Relaxed structures from a DFT study of a neutral P atom on Si's site in clean Si(001)-2×1, with its top layer of P

They can include metastable forms and reference structures, such as a clean host or a free molecule. Learned potentials proposed many of the starting structures, and made any amorphous part.

A slab (H32P17Si207), relaxed in r2SCAN+rVV10 with the first 64 atoms held:
256
Lattice="15.3748 0 0 0 15.3748 0 0 0 32.5" pbc="T T F"
H 1.133 1.922 6
H 2.711 1.922 6
H 4.977 1.922 6
H 6.554 1.922 6
H 8.82 1.922 6
H 10.398 1.922 6
H 12.664 1.922 6
H 14.242 1.922 6
H 1.133 5.766 6
H 2.711 5.766 6
H 4.977 5.766 6
H 6.554 5.766 6
H 8.82 5.766 6
H 10.398 5.766 6
H 12.664 5.766 6
H 14.242 5.766 6
H 1.133 9.609 6
H 2.711 9.609 6
H 4.977 9.609 6
H 6.554 9.609 6
H 8.82 9.609 6
H 10.398 9.609 6
H 12.664 9.609 6
H 14.242 9.609 6
H 1.133 13.453 6
H 2.711 13.453 6
H 4.977 13.453 6
H 6.554 13.453 6
H 8.82 13.453 6
H 10.398 13.453 6
H 12.664 13.453 6
H 14.242 13.453 6
Si 0 1.922 6.968
Si 3.844 1.922 6.968
Si 7.687 1.922 6.968
Si 11.531 1.922 6.968
Si 0 5.766 6.968
Si 3.844 5.766 6.968
Si 7.687 5.766 6.968
Si 11.531 5.766 6.968
Si 0 9.609 6.968
Si 3.844 9.609 6.968
Si 7.687 9.609 6.968
Si 11.531 9.609 6.968
Si 0 13.453 6.968
Si 3.844 13.453 6.968
Si 7.687 13.453 6.968
Si 11.531 13.453 6.968
Si 0 0 8.327
Si 3.844 0 8.327
Si 7.687 0 8.327
Si 11.531 0 8.327
Si 0 3.844 8.327
Si 3.844 3.844 8.327
Si 7.687 3.844 8.327
Si 11.531 3.844 8.327
Si 0 7.687 8.327
Si 3.844 7.687 8.327
Si 7.687 7.687 8.327
Si 11.531 7.687 8.327
Si 0 11.531 8.327
Si 3.844 11.531 8.327
Si 7.687 11.531 8.327
Si 11.531 11.531 8.327
Si 1.922 0 9.678
Si 5.766 0.001 9.687
Si 9.609 -0.001 9.678
Si 13.453 -0.001 9.687
Si 1.922 3.842 9.678
Si 5.772 3.847 9.695
Si 9.604 3.844 9.684
Si 13.454 3.841 9.687
Si 1.922 7.688 9.679
Si 5.765 7.689 9.684
Si 9.61 7.686 9.675
Si 13.453 7.686 9.688
Si 1.921 11.534 9.678
Si 5.771 11.532 9.692
Si 9.603 11.528 9.686
Si 13.453 11.532 9.688
Si 1.922 1.921 11.033
Si 9.612 1.921 11.035
Si 1.919 5.765 11.03
Si 9.619 5.777 11.039
Si 13.458 5.763 11.048
Si 1.918 9.611 11.03
Si 9.615 9.594 11.042
Si 13.456 9.609 11.048
Si 1.922 13.454 11.033
Si 9.611 13.452 11.035
Si 5.765 1.923 11.053
Si 13.455 1.92 11.051
Si 5.759 5.781 11.059
Si 5.755 9.599 11.054
Si 5.764 13.453 11.052
Si 13.454 13.453 11.051
Si 0.011 1.921 12.401
Si 3.833 1.919 12.4
Si 7.699 1.931 12.396
Si 11.524 1.918 12.401
Si 0.013 5.764 12.401
Si 3.826 5.76 12.401
Si 7.702 5.771 12.404
Si 11.528 5.758 12.399
Si 0.009 9.611 12.401
Si 3.826 9.615 12.399
Si 7.69 9.606 12.402
Si 11.528 9.612 12.401
Si 7.699 13.445 12.396
Si 0.012 13.454 12.4
Si 3.831 13.454 12.401
Si 11.522 13.453 12.401
Si 3.836 7.688 13.743
Si 11.51 7.684 13.743
Si 0.019 0 13.759
Si 3.827 -0.001 13.761
Si 7.706 0 13.762
Si 0.019 3.842 13.758
Si 3.825 3.84 13.76
Si 11.518 3.838 13.761
Si 7.708 3.85 13.776
Si 0.019 7.687 13.754
P 7.704 7.689 13.754
Si 0.018 11.533 13.758
Si 3.824 11.534 13.76
Si 7.704 11.526 13.776
Si 11.517 11.532 13.76
Si 11.516 15.373 13.761
Si 5.766 0.001 15.081
Si 13.455 -0.001 15.083
Si 5.764 3.836 15.083
Si 13.457 3.84 15.083
Si 5.775 7.692 15.079
Si 13.447 7.686 15.085
Si 5.762 11.538 15.085
Si 13.456 11.531 15.083
Si 1.923 -0.001 15.155
Si 1.922 3.842 15.155
Si 9.616 3.835 15.158
Si 1.933 7.686 15.156
Si 9.608 7.678 15.15
Si 1.92 11.533 15.155
Si 9.613 11.537 15.156
Si 9.612 15.372 15.154
Si 5.77 1.917 16.43
Si 13.456 1.919 16.427
Si 5.788 5.759 16.419
Si 13.455 5.763 16.424
Si 5.783 9.618 16.422
Si 13.454 9.608 16.423
Si 5.767 13.458 16.431
Si 13.455 13.452 16.427
Si 1.924 1.92 16.53
Si 9.612 1.915 16.534
Si 1.926 5.765 16.526
Si 9.598 5.755 16.525
Si 1.924 9.609 16.526
Si 9.592 9.611 16.52
Si 1.923 13.454 16.529
Si 9.609 13.455 16.533
Si 3.901 1.922 17.836
Si 7.636 1.918 17.839
Si 11.59 1.919 17.837
Si 15.323 1.92 17.836
Si 3.906 5.777 17.823
Si 7.638 5.76 17.846
Si 11.585 5.773 17.827
Si 15.324 5.764 17.834
Si 3.903 9.6 17.826
Si 7.634 9.609 17.846
Si 11.581 9.597 17.823
Si 15.322 9.605 17.834
Si 3.898 13.455 17.837
Si 7.634 13.451 17.839
Si 11.587 13.452 17.836
Si 15.322 13.45 17.836
Si 3.925 0.001 19.197
Si 11.612 -0.001 19.197
Si 3.934 3.849 19.187
Si 7.614 3.836 19.202
Si 11.609 3.846 19.189
Si 15.3 3.842 19.193
Si 3.929 7.688 19.195
Si 7.611 7.684 19.201
Si 11.609 7.686 19.194
Si 15.299 7.685 19.194
Si 3.93 11.527 19.188
Si 7.61 11.532 19.201
Si 11.604 11.525 19.187
Si 15.299 11.527 19.193
Si 7.611 15.372 19.2
Si 15.299 15.372 19.196
Si 1.924 -0.001 20.392
Si 1.93 3.847 20.384
Si 9.615 3.842 20.395
Si 1.926 7.686 20.39
Si 9.613 7.685 20.396
Si 1.927 11.525 20.385
Si 9.611 11.529 20.394
Si 9.613 15.373 20.394
Si 5.767 -0.001 20.713
Si 5.769 3.843 20.712
Si 13.455 3.844 20.705
Si 5.767 7.686 20.715
Si 13.455 7.685 20.708
Si 5.766 11.529 20.712
Si 13.452 11.524 20.703
Si 13.455 15.372 20.709
Si 1.928 1.924 21.671
Si 9.615 1.92 21.679
Si 1.927 5.765 21.675
Si 9.613 5.763 21.68
Si 1.927 9.607 21.675
Si 9.611 9.607 21.68
Si 1.928 13.449 21.671
Si 9.612 13.451 21.678
Si 5.769 1.921 22.131
Si 13.455 1.922 22.125
Si 5.769 5.764 22.133
Si 13.455 5.763 22.127
Si 5.768 9.608 22.133
Si 13.454 9.607 22.128
Si 13.454 13.447 22.124
Si 5.768 13.451 22.131
Si 0.224 1.924 23.236
Si 3.626 1.921 23.242
Si 7.912 1.921 23.245
Si 11.316 1.92 23.245
Si 0.224 5.765 23.24
Si 3.626 5.763 23.244
Si 7.912 5.764 23.247
Si 11.315 5.763 23.245
Si 0.223 9.607 23.24
Si 3.626 9.607 23.245
Si 7.91 9.607 23.247
Si 11.314 9.606 23.244
Si 0.223 13.448 23.235
Si 3.625 13.449 23.243
Si 11.315 13.448 23.243
Si 7.911 13.451 23.244
P 0.772 -0.001 24.507
P 0.775 3.844 24.515
P 3.073 3.842 24.516
P 8.466 3.842 24.52
P 10.764 3.841 24.518
P 0.773 7.686 24.514
P 3.072 7.685 24.518
P 8.464 7.686 24.52
P 10.762 7.685 24.519
P 0.774 11.53 24.514
P 3.072 11.529 24.517
P 8.464 11.53 24.519
P 10.763 11.528 24.518
P 3.07 15.372 24.514
P 8.464 15.373 24.518
P 10.763 15.371 24.517
